Relaxed crystal structures

Li2Ta3N5 (C2/m), relaxed in r2SCAN:
{"group": "C2/m", "cell": {"a": 9.818, "b": 4.194, "c": 9.634, "beta": 91.06}, "sites": [["Li", "4i", 0.0429, 0, 0.3465], ["Li", "4i", 0.1481, 0, 0.0474], ["Ta", "4i", 0.263, 0, 0.755], ["Ta", "4i", 0.358, 0, 0.4528], ["Ta", "4i", 0.4451, 0, 0.144], ["N", "4i", 0.0693, 0, 0.8439], ["N", "4i", 0.1546, 0, 0.5492], ["N", "4i", 0.2501, 0, 0.2492], ["N", "4i", 0.3622, 0, 0.9461], ["N", "4i", 0.4539, 0, 0.6541]]}

LiBa2ZnFeN3 (Cc), relaxed in r2SCAN:
{"group": "Cc", "cell": {"a": 7.057, "b": 11.738, "c": 6.933, "beta": 94.94}, "sites": [["Li", "4a", 0, 0.1807, 0.25], ["Ba", "4a", 0.2507, 0.0661, 0.8912], ["Ba", "4a", 0.7692, 0.9342, 0.0899], ["Fe", "4a", 0.1447, 0.2972, 0.587], ["Zn", "4a", 0.8839, 0.7012, 0.385], ["N", "4a", 0.0173, 0.5952, 0.2356], ["N", "4a", 0.1342, 0.1439, 0.4968], ["N", "4a", 0.8827, 0.8564, 0.4935]]}
